Relaxed structures: Fm-3m Al(100) on R32 Ni3S2(10-11)

2 cells of Al(100) on 1 of Ni3S2(10-11), with [010] along [1-10-1]; the film is strained by +1.6% and +0.6% in the plane and −1.1% along its normal. The learned potential PET-MAD placed the film on the substrate, for up to three pairs of terminations. DFT then relaxed up to 6 Å on each side of the interface, with the rest of the substrate held and the rest of the film rigid, and the same atoms of each slab alone.

The interface (Al12Ni9S6), relaxed in r2SCAN+rVV10:
27
Lattice="4.0214 0 0 0.039 4.0212 0 0 0 35.84" pbc="T T F"
S 1.015 1.051 6.913
Ni 3.016 0.219 7.046
Ni 1.098 3.072 7.905
S 3.122 3.098 8.936
Ni 0.121 1.109 9.003
Ni 3.055 0.044 10.935
S 1.067 1.042 10.98
Ni 1.094 3.034 11.959
S 3.102 3.058 12.936
Ni 0.06 1.05 12.979
Ni 3.017 0.043 14.951
S 1.027 1.025 14.975
Ni 1.05 3.034 15.978
S 3.073 2.959 16.875
Ni 3.744 0.881 17.837
Al 1.76 0.902 19.225
Al 3.879 2.906 19.251
Al 1.857 2.912 21.204
Al 3.823 0.897 21.304
Al 3.87 2.91 23.25
Al 1.84 0.897 23.261
Al 3.85 0.898 25.322
Al 1.859 2.909 25.322
Al 1.841 0.897 27.317
Al 3.871 2.908 27.317
Al 3.852 0.896 29.33
Al 1.861 2.907 29.33

The strained slab of Fm-3m Al(100) alone (Al12), relaxed in r2SCAN+rVV10:
12
Lattice="4.0214 0 0 0.039 4.0212 0 0 0 23.04" pbc="T T F"
Al 1.976 0.909 6.439
Al 4.006 2.92 6.439
Al 3.986 0.909 8.439
Al 1.995 2.92 8.439
Al 1.975 0.909 10.43
Al 4.006 2.92 10.43
Al 3.986 0.909 12.521
Al 1.995 2.92 12.521
Al 1.976 0.909 14.517
Al 4.006 2.92 14.517
Al 3.988 0.908 16.529
Al 1.996 2.918 16.529
